Relaxed surfaces of GeTa5W17Sb (I4/mmm)

Miller indices refer to the conventional cell with roughly a = 3.2 Å, c = 159.6 Å. A slab's termination, or an adsorbate's site, needn't be the most stable one. Unless it was free, the lattice is the bulk crystal's, which may come from another functional.

A (001) slab (2 Ge, 2 Sb, 10 Ta and 34 W atoms), relaxed in r2SCAN:
48
Lattice="3.1982 0 0 0 3.1982 0 0 0 90.8566" pbc="T T F"
Sb 0 0 7.349
Ta 1.599 1.599 9.346
W 0 0 10.929
W 1.599 1.599 12.483
W 0 0 14.08
W 1.599 1.599 15.625
Ta 0 0 17.271
W 1.599 1.599 18.911
W 0 0 20.471
W 1.599 1.599 22.05
W 0 0 23.632
W 1.599 1.599 25.189
Ta 0 0 26.83
W 1.599 1.599 28.473
W 0 0 30.019
W 1.599 1.599 31.62
W 0 0 33.167
Ta 1.599 1.599 34.809
W 0 0 36.458
W 1.599 1.599 38.005
W 0 0 39.596
W 1.599 1.599 41.141
Ta 0 0 42.755
Ge 1.599 1.599 44.191
Ge 1.599 1.599 46.666
Ta 0 0 48.102
W 1.599 1.599 49.716
W 0 0 51.261
W 1.599 1.599 52.852
W 0 0 54.399
Ta 1.599 1.599 56.048
W 0 0 57.689
W 1.599 1.599 59.236
W 0 0 60.838
W 1.599 1.599 62.383
Ta 0 0 64.026
W 1.599 1.599 65.668
W 0 0 67.225
W 1.599 1.599 68.806
W 0 0 70.386
W 1.599 1.599 71.945
Ta 0 0 73.586
W 1.599 1.599 75.231
W 0 0 76.776
W 1.599 1.599 78.374
W 0 0 79.927
Ta 1.599 1.599 81.511
Sb 0 0 83.507

A (114) slab (10 Ge, 10 Sb, 50 Ta and 170 W atoms), relaxed in r2SCAN with the first 104 atoms held:
240
Lattice="4.523 0 0 2.2615 79.2376 0 0 0 28.2668" pbc="T T F"
Ta 4.523 35.754 11.677
Ta 2.261 76.182 11.723
Sb 2.261 37.658 11.786
Ge 4.523 77.616 11.805
Ge 2.261 0.847 11.946
Ta 4.523 2.281 12.028
Sb 4.523 40.805 11.966
W 2.261 3.893 12.12
Ta 2.261 42.709 12.074
W 4.523 5.437 12.209
W 4.523 44.28 12.164
W 2.261 7.024 12.299
W 2.261 45.835 12.253
W 4.523 47.424 12.344
W 4.523 8.569 12.388
W 2.261 48.97 12.432
Ta 2.261 10.215 12.482
Ta 4.523 50.613 12.526
W 4.523 11.852 12.575
W 2.261 52.249 12.62
W 2.261 13.396 12.664
W 4.523 53.807 12.709
W 4.523 14.996 12.755
W 2.261 16.538 12.843
W 2.261 55.384 12.799
Ta 4.523 18.178 12.937
W 4.523 56.962 12.889
W 2.261 19.818 13.031
W 2.261 58.516 12.978
W 4.523 21.372 13.12
Ta 4.523 60.156 13.072
W 2.261 22.95 13.21
W 2.261 61.796 13.166
W 4.523 24.527 13.3
W 4.523 63.338 13.254
W 2.261 64.938 13.345
W 2.261 26.085 13.389
W 4.523 66.482 13.434
Ta 4.523 27.721 13.483
Ta 2.261 68.12 13.527
W 2.261 29.364 13.577
W 4.523 69.765 13.621
W 4.523 30.91 13.665
W 2.261 71.31 13.71
W 2.261 32.499 13.756
W 4.523 34.054 13.845
W 4.523 72.897 13.8
Ta 2.261 35.625 13.935
W 2.261 74.441 13.889
Sb 4.523 37.529 14.043
Ta 4.523 76.053 13.981
Ge 2.261 77.487 14.063
Ge 4.523 0.718 14.204
Sb 2.261 40.676 14.223
Ta 2.261 2.152 14.286
Ta 4.523 42.58 14.332
W 4.523 3.764 14.378
W 2.261 44.151 14.422
W 2.261 5.307 14.466
W 4.523 45.706 14.511
W 4.523 6.895 14.557
W 2.261 8.44 14.646
W 2.261 47.295 14.602
Ta 4.523 10.085 14.74
W 4.523 48.841 14.69
W 2.261 11.723 14.833
Ta 2.261 50.484 14.784
W 4.523 13.267 14.921
W 4.523 52.12 14.878
W 2.261 14.866 15.013
W 2.261 53.678 14.967
W 4.523 16.409 15.101
W 4.523 55.255 15.057
W 2.261 56.833 15.147
Ta 2.261 18.049 15.195
W 4.523 58.387 15.236
W 4.523 19.689 15.289
Ta 2.261 60.027 15.33
W 2.261 21.243 15.377
W 4.523 61.667 15.424
W 4.523 22.821 15.468
W 2.261 63.209 15.512
W 2.261 24.398 15.558
W 4.523 25.956 15.647
W 4.523 64.809 15.603
Ta 2.261 27.592 15.741
W 2.261 66.353 15.691
W 4.523 29.235 15.834
Ta 4.523 67.99 15.785
W 2.261 30.781 15.923
W 2.261 69.636 15.879
W 4.523 32.37 16.014
W 4.523 71.181 15.967
W 2.261 33.925 16.103
W 2.261 72.768 16.058
W 4.523 74.312 16.147
Ta 4.523 35.496 16.192
Ta 2.261 75.924 16.239
Sb 2.261 37.4 16.301
Ge 4.523 77.358 16.321
Ge 2.261 0.589 16.462
Ta 4.523 2.023 16.544
Sb 4.523 40.547 16.481
Ta 2.261 42.451 16.59
Sb 4.523 42.442 6.209
Ta 2.261 43.41 7.366
W 4.523 44.867 7.678
W 2.261 46.287 7.877
W 4.523 47.86 7.944
W 2.261 49.338 8.005
Ta 4.523 50.98 7.995
W 2.261 52.596 8.177
W 4.523 54.113 8.318
W 2.261 55.671 8.389
W 4.523 57.236 8.504
W 2.261 58.76 8.534
Ta 4.523 60.416 8.55
W 2.261 62.078 8.728
Ge 2.261 77.151 8.817
W 4.523 63.579 8.855
W 2.261 65.176 8.944
Ge 4.523 1.599 9.024
W 4.523 66.68 8.991
Ta 2.261 68.336 8.991
W 4.523 69.985 9.189
Sb 2.261 41.286 9.332
W 2.261 71.469 9.307
W 4.523 73.079 9.416
W 2.261 74.552 9.468
Ta 4.523 76.167 9.516
Ta 4.523 42.924 9.632
Ta 2.261 2.507 9.812
W 4.523 4.121 9.941
W 2.261 44.479 9.873
W 4.523 46.066 10.037
W 2.261 5.593 10.061
W 4.523 7.207 10.144
W 2.261 47.633 10.129
W 2.261 8.699 10.213
Ta 4.523 10.364 10.214
W 4.523 49.184 10.192
Ta 2.261 50.797 10.269
W 2.261 12.014 10.397
W 4.523 52.402 10.366
W 4.523 13.521 10.511
W 2.261 53.955 10.471
W 2.261 15.126 10.605
W 4.523 55.53 10.563
W 4.523 16.639 10.662
Ta 2.261 18.316 10.684
W 2.261 57.107 10.653
W 4.523 58.665 10.726
W 4.523 19.967 10.847
Ta 2.261 60.287 10.804
W 4.523 61.91 10.91
W 2.261 21.497 10.98
W 4.523 23.076 11.043
W 2.261 63.46 11.011
W 4.523 65.059 11.103
W 2.261 24.648 11.158
W 4.523 26.184 11.207
Ta 2.261 27.846 11.23
W 2.261 66.61 11.179
Ta 4.523 68.227 11.262
W 4.523 29.514 11.405
W 2.261 69.847 11.37
W 2.261 31.037 11.515
W 4.523 71.394 11.474
W 4.523 32.669 11.618
W 2.261 34.163 11.646
W 2.261 72.971 11.576
W 4.523 74.519 11.657
W 2.261 3.686 16.61
W 4.523 44.042 16.621
W 2.261 45.536 16.649
W 4.523 5.234 16.691
W 2.261 6.811 16.793
W 4.523 47.168 16.752
W 4.523 8.358 16.897
W 2.261 48.69 16.862
Ta 2.261 9.978 17.005
Ta 4.523 50.358 17.037
W 4.523 11.595 17.088
W 2.261 52.021 17.06
W 4.523 53.557 17.109
W 2.261 13.146 17.163
W 2.261 55.129 17.224
W 4.523 14.745 17.256
W 4.523 56.708 17.286
W 2.261 16.295 17.357
W 2.261 58.238 17.419
Ta 4.523 17.918 17.462
W 2.261 19.54 17.541
W 4.523 21.097 17.614
Ta 4.523 59.889 17.583
W 2.261 61.566 17.605
W 2.261 22.675 17.704
W 4.523 63.078 17.662
W 4.523 24.25 17.796
W 2.261 64.684 17.756
W 2.261 25.802 17.901
W 4.523 66.191 17.87
Ta 4.523 27.408 17.998
W 2.261 29.021 18.075
W 4.523 30.572 18.138
Ta 2.261 67.841 18.053
W 4.523 69.506 18.054
W 2.261 70.998 18.123
W 2.261 32.139 18.23
W 4.523 72.612 18.206
W 2.261 74.084 18.326
W 4.523 33.726 18.394
Ta 4.523 75.698 18.455
Ta 2.261 35.281 18.635
Ta 2.261 2.038 18.75
W 4.523 3.653 18.799
W 2.261 5.126 18.851
Sb 4.523 36.919 18.935
W 4.523 6.736 18.96
W 2.261 8.22 19.078
Ge 2.261 76.606 19.243
Ta 4.523 9.869 19.276
W 2.261 11.525 19.276
W 4.523 13.029 19.323
W 2.261 14.626 19.411
Ge 4.523 1.054 19.45
W 4.523 16.127 19.539
Ta 2.261 17.789 19.717
W 4.523 19.445 19.733
W 2.261 20.969 19.763
W 4.523 22.534 19.878
W 2.261 24.092 19.949
W 4.523 25.609 20.09
Ta 2.261 27.224 20.272
W 4.523 28.867 20.262
W 2.261 30.345 20.323
W 4.523 31.918 20.39
W 2.261 33.338 20.589
Ta 4.523 34.795 20.901
Sb 2.261 35.763 22.058

A (116) slab (10 Ge, 10 Sb, 50 Ta and 170 W atoms), relaxed in r2SCAN with the first 148 atoms held:
240
Lattice="4.523 0 0 0 79.3988 0 0 0 30.4031" pbc="T T F"
W 0 11.635 11.743
W 0 64.87 11.769
W 2.261 13.176 11.875
W 2.261 66.412 11.901
W 0 14.772 12.012
Sb 0 40.593 11.956
Ta 0 68.046 12.041
W 2.261 16.312 12.144
Ta 2.261 42.494 12.119
W 2.261 69.687 12.182
Ta 0 17.948 12.284
W 0 44.061 12.254
W 0 71.23 12.314
W 2.261 19.584 12.424
W 2.261 45.613 12.387
W 2.261 72.814 12.45
W 0 47.199 12.523
W 0 21.135 12.557
W 0 74.355 12.582
W 2.261 22.71 12.693
W 2.261 48.741 12.655
Ta 2.261 75.963 12.72
W 0 24.284 12.828
Ta 0 50.381 12.796
Ge 0 77.394 12.843
W 2.261 52.014 12.936
W 2.261 25.839 12.961
Ge 0 0.459 13.054
Ta 0 27.472 13.101
W 0 53.569 13.069
Ta 2.261 1.89 13.177
W 2.261 29.111 13.242
W 2.261 55.143 13.204
W 0 3.498 13.315
W 0 56.718 13.339
W 2.261 5.039 13.447
W 0 30.654 13.374
W 2.261 32.24 13.51
W 2.261 58.269 13.472
W 0 6.623 13.583
W 0 33.792 13.643
Ta 0 59.905 13.613
W 2.261 8.165 13.715
Ta 2.261 35.359 13.777
W 2.261 61.541 13.753
Ta 0 9.807 13.856
Sb 0 37.26 13.94
W 0 63.081 13.885
W 2.261 11.441 13.996
W 2.261 64.677 14.022
W 0 12.982 14.128
Sb 2.261 40.4 14.21
W 0 66.218 14.154
W 2.261 14.579 14.265
Ta 2.261 67.852 14.294
W 0 16.118 14.397
Ta 0 42.3 14.373
W 0 69.494 14.435
Ta 2.261 17.754 14.537
W 2.261 43.868 14.507
W 0 45.42 14.64
W 2.261 71.037 14.567
W 0 19.391 14.678
W 0 72.621 14.703
W 2.261 20.942 14.811
W 2.261 47.006 14.776
W 2.261 74.161 14.835
W 0 22.517 14.946
W 0 48.548 14.908
Ta 2.261 50.188 15.049
Ta 0 75.769 14.973
W 2.261 24.091 15.081
Ge 2.261 77.201 15.096
W 0 25.645 15.214
W 0 51.821 15.189
Ge 2.261 0.266 15.307
W 2.261 53.376 15.322
Ta 0 1.697 15.43
Ta 2.261 27.278 15.354
W 0 28.918 15.495
W 0 54.949 15.457
W 2.261 3.305 15.568
W 2.261 30.46 15.627
W 2.261 56.524 15.592
W 0 4.846 15.7
W 0 58.075 15.725
W 2.261 6.43 15.836
W 0 32.047 15.763
W 2.261 33.599 15.896
Ta 2.261 59.712 15.866
W 0 7.972 15.968
Ta 0 35.166 16.031
W 0 61.348 16.006
Ta 2.261 9.614 16.109
W 2.261 62.888 16.138
W 0 11.248 16.249
Sb 2.261 37.066 16.194
W 0 64.484 16.275
W 2.261 12.789 16.381
W 2.261 66.025 16.407
W 0 14.385 16.518
Sb 0 40.207 16.463
Ta 0 67.659 16.547
Ta 2.261 42.107 16.626
W 2.261 15.925 16.65
W 2.261 69.301 16.688
Ta 0 17.561 16.791
W 0 43.675 16.76
W 0 70.843 16.82
W 2.261 19.198 16.931
W 2.261 45.226 16.893
W 0 46.813 17.029
W 2.261 72.427 16.956
W 0 20.749 17.064
W 0 73.968 17.088
W 2.261 22.324 17.199
W 2.261 48.355 17.162
Ta 2.261 75.576 17.226
W 0 23.898 17.334
Ta 0 49.995 17.302
Ge 0 77.008 17.349
W 2.261 51.628 17.442
W 2.261 25.452 17.467
Ge 0 0.072 17.56
Ta 0 27.085 17.607
W 0 53.182 17.576
Ta 2.261 1.504 17.683
W 2.261 28.725 17.748
W 2.261 54.756 17.711
W 0 3.112 17.821
W 0 56.331 17.846
W 0 30.267 17.88
W 2.261 4.653 17.953
W 2.261 31.854 18.016
W 2.261 57.882 17.979
W 0 6.237 18.089
W 0 33.405 18.149
Ta 0 59.519 18.119
W 2.261 7.779 18.221
Ta 2.261 34.973 18.284
W 2.261 61.155 18.259
Ta 0 9.421 18.362
Sb 0 36.873 18.447
W 0 62.695 18.391
W 2.261 11.055 18.502
W 2.261 64.291 18.528
W 0 12.596 18.634
W 0 65.832 18.66
Sb 0 42.393 6.252
Ta 2.261 43.337 7.428
W 0 44.782 7.782
W 2.261 46.195 8.025
W 0 47.765 8.139
W 2.261 49.239 8.242
Ta 0 50.881 8.277
W 2.261 52.489 8.506
W 0 54.001 8.69
W 2.261 55.556 8.806
W 0 57.118 8.965
W 2.261 58.641 9.039
Ta 0 60.297 9.102
Sb 2.261 41.16 9.341
W 2.261 61.955 9.326
W 0 63.454 9.491
W 2.261 65.053 9.624
Ta 0 42.788 9.672
W 0 66.562 9.721
Ta 2.261 68.22 9.775
Ge 2.261 77.075 9.853
W 2.261 44.328 9.967
W 0 69.867 10.01
Ge 2.261 1.284 10.16
W 0 45.909 10.177
W 2.261 71.355 10.155
W 2.261 47.472 10.316
W 0 72.966 10.302
W 0 49.021 10.422
W 2.261 74.441 10.391
Ta 2.261 50.631 10.545
Ta 0 76.055 10.495
W 0 52.233 10.687
W 2.261 53.782 10.836
Ta 0 2.177 10.969
W 0 55.354 10.975
W 2.261 3.787 11.142
W 2.261 56.928 11.107
W 0 58.484 11.225
W 0 5.255 11.305
Ta 2.261 60.103 11.349
W 2.261 6.867 11.433
W 0 8.359 11.54
W 0 61.726 11.5
Ta 2.261 10.018 11.581
W 2.261 63.272 11.643
W 2.261 14.195 18.76
Ta 2.261 67.449 18.823
W 0 15.741 18.903
W 0 69.108 18.863
W 2.261 70.599 18.971
Ta 2.261 17.363 19.054
W 0 72.211 19.098
W 0 18.982 19.178
W 2.261 20.538 19.296
W 2.261 73.679 19.261
W 0 22.113 19.428
Ta 0 75.289 19.434
W 2.261 23.684 19.567
W 0 25.234 19.716
Ta 0 1.411 19.908
Ta 2.261 26.836 19.858
W 2.261 3.026 20.012
W 0 28.446 19.981
W 0 4.501 20.101
W 2.261 29.994 20.088
W 2.261 6.111 20.248
W 0 31.558 20.226
Ge 2.261 76.183 20.243
W 0 7.6 20.393
W 2.261 33.139 20.436
Ge 2.261 0.391 20.55
Ta 2.261 9.247 20.628
W 0 10.904 20.682
Ta 0 34.678 20.731
W 2.261 12.413 20.779
W 0 14.012 20.912
W 2.261 15.511 21.077
Sb 2.261 36.306 21.062
Ta 0 17.169 21.301
W 2.261 18.826 21.364
W 0 20.349 21.439
W 2.261 21.91 21.597
W 0 23.465 21.714
W 2.261 24.977 21.897
Ta 0 26.585 22.126
W 2.261 28.227 22.161
W 0 29.701 22.265
W 2.261 31.271 22.378
W 0 32.684 22.621
Ta 2.261 34.129 22.975
Sb 0 35.074 24.151
